Relaxed structures: Ba2BiBr

In Ba2BiBr, every Bi atom was replaced by P, As or Sb. Each began in the structure of Ba2BiBr, and the atoms and the lattice relaxed within its symmetry.

Ba2BiBr (R-3m), relaxed in rSCAN (VASP):
{"group": "R-3m", "cell": {"a": 5.086, "c": 23.422}, "sites": [["Ba", "6c", 0, 0, 0.2542], ["Bi", "3a", 0, 0, 0], ["Br", "3b", 0, 0, 0.5]]}

Ba2BiBr (R-3m), relaxed in HSEsol (VASP):
{"group": "R-3m", "cell": {"a": 5.015, "c": 22.983}, "sites": [["Ba", "6c", 0, 0, 0.2539], ["Bi", "3a", 0, 0, 0], ["Br", "3b", 0, 0, 0.5]]}

Ba2BiBr (R-3m), relaxed in PBEsol+D3(BJ) (SIESTA) (doubtful: it relaxed to a cell whose proportions differ from the given one's by over 8%):
{"group": "R-3m", "cell": {"a": 5.008, "c": 20.957}, "sites": [["Ba", "6c", 0, 0, 0.2492], ["Bi", "3a", 0, 0, 0], ["Br", "3b", 0, 0, 0.5]]}

Ba2PBr (R-3m), relaxed in HSE06 (VASP) (doubtful: two programs disagree under PBEsol):
{"group": "R-3m", "cell": {"a": 4.687, "c": 23.695}, "sites": [["Ba", "6c", 0, 0, 0.2629], ["Br", "3b", 0, 0, 0.5], ["P", "3a", 0, 0, 0]]}

Ba2PBr (R-3m), relaxed in PBEsol (VASP) (doubtful: two programs disagree under PBEsol):
{"group": "R-3m", "cell": {"a": 4.625, "c": 23.246}, "sites": [["Ba", "6c", 0, 0, 0.2616], ["Br", "3b", 0, 0, 0.5], ["P", "3a", 0, 0, 0]]}

Ba2PBr (R-3m), relaxed in rSCAN (VASP):
{"group": "R-3m", "cell": {"a": 4.695, "c": 23.578}, "sites": [["Ba", "6c", 0, 0, 0.2622], ["Br", "3b", 0, 0, 0.5], ["P", "3a", 0, 0, 0]]}

Ba2PBr (R-3m), relaxed in PBEsol+D3(BJ) (SIESTA):
{"group": "R-3m", "cell": {"a": 4.552, "c": 22.778}, "sites": [["Ba", "6c", 0, 0, 0.2602], ["Br", "3b", 0, 0, 0.5], ["P", "3a", 0, 0, 0]]}

Ba2AsBr (R-3m), relaxed in PBEsol (VASP) (doubtful: two programs disagree under PBEsol):
{"group": "R-3m", "cell": {"a": 4.712, "c": 23.179}, "sites": [["As", "3a", 0, 0, 0], ["Ba", "6c", 0, 0, 0.2597], ["Br", "3b", 0, 0, 0.5]]}

Ba2AsBr (R-3m), relaxed in r2SCAN (VASP) (doubtful: two programs disagree under PBEsol):
{"group": "R-3m", "cell": {"a": 4.783, "c": 23.571}, "sites": [["As", "3a", 0, 0, 0], ["Ba", "6c", 0, 0, 0.2606], ["Br", "3b", 0, 0, 0.5]]}

Ba2AsBr (R-3m), relaxed in rSCAN (VASP):
{"group": "R-3m", "cell": {"a": 4.782, "c": 23.557}, "sites": [["As", "3a", 0, 0, 0], ["Ba", "6c", 0, 0, 0.2606], ["Br", "3b", 0, 0, 0.5]]}

Ba2AsBr (R-3m), relaxed in PBEsol+D3(BJ) (SIESTA):
{"group": "R-3m", "cell": {"a": 4.646, "c": 22.545}, "sites": [["As", "3a", 0, 0, 0], ["Ba", "6c", 0, 0, 0.2583], ["Br", "3b", 0, 0, 0.5]]}

Ba2SbBr (R-3m), relaxed in HSE06 (VASP) (doubtful: two programs disagree under PBEsol):
{"group": "R-3m", "cell": {"a": 5.011, "c": 23.685}, "sites": [["Ba", "6c", 0, 0, 0.2569], ["Br", "3b", 0, 0, 0.5], ["Sb", "3a", 0, 0, 0]]}

Ba2SbBr (R-3m), relaxed in rSCAN (VASP):
{"group": "R-3m", "cell": {"a": 5.024, "c": 23.461}, "sites": [["Ba", "6c", 0, 0, 0.2557], ["Br", "3b", 0, 0, 0.5], ["Sb", "3a", 0, 0, 0]]}

Ba2SbBr (R-3m), relaxed in HSEsol (VASP):
{"group": "R-3m", "cell": {"a": 4.96, "c": 23.055}, "sites": [["Ba", "6c", 0, 0, 0.2553], ["Br", "3b", 0, 0, 0.5], ["Sb", "3a", 0, 0, 0]]}

Ba2SbBr (R-3m), relaxed in PBEsol+D3(BJ) (SIESTA):
{"group": "R-3m", "cell": {"a": 4.915, "c": 21.584}, "sites": [["Ba", "6c", 0, 0, 0.2519], ["Br", "3b", 0, 0, 0.5], ["Sb", "3a", 0, 0, 0]]}

Ba2SbBr (R-3m), held on the lattice of Ba2BiBr, relaxed in HSE06 (VASP):
{"group": "R-3m", "cell": {"a": 5.066, "c": 23.683}, "sites": [["Ba", "6c", 0, 0, 0.2574], ["Br", "3b", 0, 0, 0.5], ["Sb", "3a", 0, 0, 0]]}

Ba2SbBr (R-3m), held on the lattice of Ba2BiBr, relaxed in PBEsol (VASP):
{"group": "R-3m", "cell": {"a": 4.999, "c": 22.851}, "sites": [["Ba", "6c", 0, 0, 0.2549], ["Br", "3b", 0, 0, 0.5], ["Sb", "3a", 0, 0, 0]]}

Ba2SbBr (R-3m), held on the lattice of Ba2BiBr, relaxed in r2SCAN (VASP):
{"group": "R-3m", "cell": {"a": 5.079, "c": 23.398}, "sites": [["Ba", "6c", 0, 0, 0.2562], ["Br", "3b", 0, 0, 0.5], ["Sb", "3a", 0, 0, 0]]}

Ba2SbBr (R-3m), held on the lattice of Ba2BiBr, relaxed in rSCAN (VASP):
{"group": "R-3m", "cell": {"a": 5.086, "c": 23.409}, "sites": [["Ba", "6c", 0, 0, 0.2561], ["Br", "3b", 0, 0, 0.5], ["Sb", "3a", 0, 0, 0]]}

Ba2SbBr (R-3m), held on the lattice of Ba2BiBr, relaxed in PBEsol+D3(BJ) (SIESTA) (doubtful: it relaxed to a cell whose proportions differ from the given one's by over 8%):
{"group": "R-3m", "cell": {"a": 5.006, "c": 20.992}, "sites": [["Ba", "6c", 0, 0, 0.2513], ["Br", "3b", 0, 0, 0.5], ["Sb", "3a", 0, 0, 0]]}
